Relaxed structures: P63/mmc Ti(0001) on Pbcn MgNb2O6(100)

4 cells of Ti(0001) on 1 of MgNb2O6(100), with [1-100] along [001]; the film is strained by −1.2% and −3.0% in the plane and +1.3% along its normal. The learned potential PET-MAD placed the film on the substrate, for up to three pairs of terminations. DFT then relaxed up to 6 Å on each side of the interface, with the rest of the substrate held and the rest of the film rigid, and the same atoms of each slab alone.

The interface (Mg6Nb12O36Ti20), relaxed in r2SCAN+rVV10:
74
Lattice="5.0143 0 0 0 5.6844 0 0 0 44.8" pbc="T T F"
Mg 3.998 4.141 7.277
O 3.194 2.431 7.617
O 0.052 0.307 7.835
O 0.667 3.428 7.794
O 2.66 5.32 7.895
Nb 3.706 1.192 8.784
Nb 1.221 4.658 8.958
O 2.055 0.807 10.021
O 4.57 4.962 10.099
O 4.615 2.15 10.237
O 2.126 3.562 10.276
Nb 1.233 1.805 11.468
Nb 3.752 3.886 11.478
O 2.867 2.243 12.382
O 0.36 3.442 12.382
O 0.442 0.645 12.606
O 2.949 5.04 12.606
Mg 3.761 0.938 13.727
Mg 1.254 4.747 13.727
O 2.065 0.645 14.847
O 4.572 5.04 14.847
O 4.654 2.243 15.071
O 2.147 3.442 15.071
Nb 1.264 1.794 15.983
Nb 3.771 3.89 15.983
O 2.911 2.14 17.183
O 0.403 3.544 17.183
O 0.403 0.702 17.349
O 2.911 4.982 17.349
Nb 3.771 1.048 18.549
Nb 1.264 4.636 18.549
O 2.147 0.6 19.461
O 4.654 5.085 19.461
O 4.572 2.197 19.684
O 2.065 3.487 19.684
Mg 1.254 1.904 20.805
Mg 3.761 3.78 20.805
O 2.949 2.197 21.926
O 0.442 3.487 21.926
O 0.36 0.6 22.149
O 2.867 5.085 22.149
Nb 1.196 4.727 22.977
Nb 3.681 1.051 23.114
O 2.149 0.821 24.345
O 4.593 2.161 24.409
O 4.836 5.075 24.431
O 2.16 3.776 24.53
Nb 1.181 2.325 25.644
Nb 4.013 3.656 25.706
Mg 1.53 5.263 25.762
O 0.653 0.843 26.998
O 2.966 2.335 26.957
O 0.704 3.899 27.001
O 3.113 5.151 26.992
Ti 4.761 2.354 28.103
Ti 2.337 0.93 28.329
Ti 4.755 5.218 28.341
Ti 2.294 3.787 28.399
Ti 0.694 0.987 30.578
Ti 3.248 2.352 30.616
Ti 0.664 3.765 30.622
Ti 3.148 5.215 30.664
Ti 2.29 0.947 32.995
Ti 4.797 2.368 32.995
Ti 2.29 3.789 32.995
Ti 4.797 5.21 32.995
Ti 0.659 0.942 35.379
Ti 3.167 2.363 35.379
Ti 0.659 3.784 35.379
Ti 3.167 5.205 35.379
Ti 2.297 0.94 37.579
Ti 4.805 2.361 37.579
Ti 2.297 3.782 37.579
Ti 4.805 5.203 37.579

The strained slab of P63/mmc Ti(0001) alone (Ti20), relaxed in r2SCAN+rVV10:
20
Lattice="5.0143 0 0 0 5.6844 0 0 0 22.4" pbc="T T F"
Ti 2.256 0.873 6.618
Ti 4.765 2.293 6.62
Ti 2.255 3.715 6.621
Ti 4.765 5.134 6.62
Ti 0.634 0.871 8.803
Ti 3.14 2.293 8.802
Ti 0.632 3.714 8.804
Ti 3.141 5.136 8.802
Ti 2.252 0.873 11.199
Ti 4.76 2.294 11.199
Ti 2.252 3.715 11.199
Ti 4.76 5.137 11.199
Ti 0.622 0.869 13.583
Ti 3.129 2.29 13.583
Ti 0.622 3.711 13.583
Ti 3.129 5.132 13.583
Ti 2.26 0.867 15.783
Ti 4.768 2.288 15.783
Ti 2.26 3.709 15.783
Ti 4.768 5.13 15.783
